Relaxed structures: Fm-3m Co(111) on P-6m2 GaSe(0001)

7 cells of Co(111) on 3 of GaSe(0001), with [2-31] along [1-100]; the film is strained by −0.6% and −0.6% in the plane and +0.7% along its normal. The learned potential PET-MAD placed the film on the substrate, for up to three pairs of terminations. DFT then relaxed up to 6 Å on each side of the interface, with the rest of the substrate held and the rest of the film rigid, and the same atoms of each slab alone.

The interface (Co42Ga24Se24), relaxed in r2SCAN+rVV10:
90
Lattice="0 6.5122 0 -5.6397 -3.2561 0 0 0 56" pbc="T T F"
Se -3.761 0.003 7.413
Se -0.001 0.003 7.413
Se -1.881 3.259 7.413
Ga -1.882 -1.083 8.575
Ga -3.762 2.173 8.575
Ga -0.002 2.173 8.575
Ga -5.639 -1.085 11.015
Ga -3.759 2.171 11.015
Ga -1.879 5.427 11.015
Se -3.76 0 12.176
Se 0 0 12.176
Se -1.88 3.256 12.176
Se -3.76 -2.171 15.443
Se -1.88 1.085 15.443
Se 0 4.341 15.443
Ga -3.76 0 16.601
Ga 0 0 16.601
Ga -1.88 3.256 16.601
Ga -3.76 0 19.033
Ga 0 0 19.033
Ga -1.88 3.256 19.033
Se -3.76 -2.171 20.191
Se -1.88 1.085 20.191
Se 0 4.341 20.191
Se -3.76 0 23.458
Se 0 0 23.458
Se -1.88 3.256 23.458
Ga -1.88 -1.085 24.616
Ga -3.76 2.171 24.616
Ga 0 2.171 24.616
Ga -1.88 -1.085 27.047
Ga -3.76 2.171 27.047
Ga 0 2.171 27.047
Se -3.76 0 28.204
Se 0 0 28.204
Se -1.88 3.256 28.204
Se -3.76 -2.171 31.471
Se -1.88 1.085 31.471
Se 0 4.341 31.471
Ga -3.769 0 32.6
Ga -5.634 3.252 32.606
Ga -1.877 3.261 32.607
Ga -3.798 -0.05 35.014
Ga -5.616 3.21 35.029
Ga -1.889 3.249 35.026
Se -1.893 1.044 36.131
Se -3.758 4.315 36.297
Se -0.011 4.304 36.306
Co -2.795 -1.387 38.54
Co -1.972 0.95 38.496
Co -0.374 5.593 38.547
Co -5.193 -1.852 38.553
Co -4.396 0.493 38.55
Co -3.586 2.813 38.558
Co -1.164 3.266 38.561
Co -4.128 -0.914 40.497
Co -1.711 -0.451 40.485
Co -3.316 1.405 40.49
Co -0.905 1.869 40.491
Co -4.935 3.264 40.501
Co -2.511 3.733 40.501
Co -0.097 4.198 40.496
Co -5.478 -0.46 42.537
Co -3.058 0.005 42.535
Co -0.643 0.471 42.535
Co -4.667 1.865 42.537
Co -2.254 2.332 42.536
Co -3.864 4.193 42.533
Co -1.446 4.66 42.537
Co -5.207 -1.858 44.55
Co -2.79 -1.393 44.55
Co -4.401 0.467 44.55
Co -1.984 0.933 44.55
Co -3.595 2.793 44.55
Co -1.179 3.259 44.55
Co -0.373 5.584 44.55
Co -4.133 -0.928 46.586
Co -1.716 -0.463 46.586
Co -3.327 1.398 46.586
Co -0.91 1.863 46.586
Co -4.938 3.259 46.586
Co -2.521 3.724 46.586
Co -0.104 4.189 46.586
Co -5.475 -0.463 48.622
Co -3.058 0.002 48.622
Co -0.641 0.468 48.622
Co -4.67 1.863 48.622
Co -2.253 2.328 48.622
Co -3.864 4.189 48.622
Co -1.447 4.654 48.622

The strained slab of Fm-3m Co(111) alone (Co42), relaxed in r2SCAN+rVV10:
42
Lattice="0 6.5122 0 -5.6397 -3.2561 0 0 0 24" pbc="T T F"
Co -5.203 -1.844 6.987
Co -2.786 -1.379 6.987
Co -4.398 0.481 6.987
Co -1.981 0.947 6.987
Co -3.592 2.807 6.987
Co -1.175 3.272 6.987
Co -0.369 5.598 6.987
Co -4.129 -0.915 8.945
Co -1.712 -0.45 8.945
Co -3.323 1.41 8.945
Co -0.906 1.876 8.945
Co -4.935 3.271 8.945
Co -2.518 3.736 8.945
Co -0.101 4.201 8.945
Co -5.477 -0.453 10.993
Co -3.06 0.012 10.993
Co -0.643 0.477 10.993
Co -4.671 1.872 10.993
Co -2.255 2.337 10.993
Co -3.866 4.198 10.993
Co -1.449 4.663 10.993
Co -5.205 -1.853 13.018
Co -2.788 -1.387 13.018
Co -4.399 0.473 13.018
Co -1.982 0.938 13.018
Co -3.593 2.799 13.018
Co -1.176 3.264 13.018
Co -0.371 5.59 13.018
Co -4.13 -0.922 15.053
Co -1.713 -0.457 15.053
Co -3.325 1.403 15.053
Co -0.908 1.869 15.053
Co -4.936 3.264 15.053
Co -2.519 3.729 15.053
Co -0.102 4.194 15.053
Co -5.473 -0.457 17.089
Co -3.056 0.008 17.089
Co -0.639 0.473 17.089
Co -4.668 1.869 17.089
Co -2.251 2.334 17.089
Co -3.862 4.194 17.089
Co -1.445 4.66 17.089

The interface (Co42Ga24Se24), relaxed in r2SCAN+rVV10:
90
Lattice="0 6.5122 0 -5.6397 -3.2561 0 0 0 56" pbc="T T F"
Se -3.761 -2.167 7.413
Se -1.881 1.089 7.413
Se -0.001 4.345 7.413
Ga -3.762 0.003 8.575
Ga -0.002 0.003 8.575
Ga -1.882 3.259 8.575
Ga -3.759 0 11.016
Ga -5.639 3.256 11.016
Ga -1.879 3.256 11.016
Se -3.76 -2.171 12.177
Se -1.88 1.085 12.177
Se 0 4.341 12.177
Se -3.76 0 15.443
Se 0 0 15.443
Se -1.88 3.256 15.443
Ga -1.88 -1.085 16.601
Ga -3.76 2.171 16.601
Ga 0 2.171 16.601
Ga -1.88 -1.085 19.032
Ga -3.76 2.171 19.032
Ga 0 2.171 19.032
Se -3.76 0 20.189
Se 0 0 20.189
Se -1.88 3.256 20.189
Se -3.76 -2.171 23.456
Se -1.88 1.085 23.456
Se 0 4.341 23.456
Ga -3.76 0 24.614
Ga 0 0 24.614
Ga -1.88 3.256 24.614
Ga -3.76 0 27.046
Ga 0 0 27.046
Ga -1.88 3.256 27.046
Se -3.76 -2.171 28.205
Se -1.88 1.085 28.205
Se 0 4.341 28.205
Se -3.76 0 31.471
Se 0 0 31.471
Se -1.88 3.256 31.471
Ga -5.638 -1.077 32.601
Ga -1.885 -1.086 32.609
Ga -3.755 2.164 32.603
Ga -5.617 -1.036 35.016
Ga -3.713 2.172 35.016
Ga -1.878 5.425 35.031
Se -5.609 -3.234 36.129
Se -3.733 0.019 36.298
Se -1.863 3.263 36.29
Co -5.508 -3.121 38.488
Co -4.688 -0.795 38.537
Co -1.474 2.013 38.536
Co -3.078 3.855 38.541
Co -2.278 -0.315 38.552
Co -3.902 1.528 38.556
Co -0.676 4.327 38.559
Co -4.431 -2.192 40.481
Co -3.622 0.136 40.492
Co -1.202 0.605 40.483
Co -5.234 2.002 40.488
Co -2.821 2.462 40.492
Co -0.395 2.925 40.493
Co -2.013 4.794 40.497
Co -3.363 -1.262 42.532
Co -4.97 0.602 42.532
Co -2.552 1.063 42.532
Co -0.137 1.529 42.531
Co -4.163 2.926 42.532
Co -1.747 3.39 42.529
Co -0.942 5.716 42.531
Co -5.507 -3.126 44.546
Co -4.702 -0.8 44.546
Co -2.285 -0.335 44.546
Co -3.896 1.526 44.546
Co -1.479 1.991 44.546
Co -3.09 3.852 44.546
Co -0.673 4.317 44.546
Co -4.433 -2.195 46.581
Co -3.627 0.131 46.581
Co -1.21 0.596 46.581
Co -5.239 1.991 46.581
Co -2.822 2.456 46.581
Co -0.405 2.922 46.581
Co -2.016 4.782 46.581
Co -3.359 -1.265 48.617
Co -4.97 0.596 48.617
Co -2.553 1.061 48.617
Co -0.136 1.526 48.617
Co -4.164 2.922 48.617
Co -1.747 3.387 48.617
Co -0.942 5.712 48.617
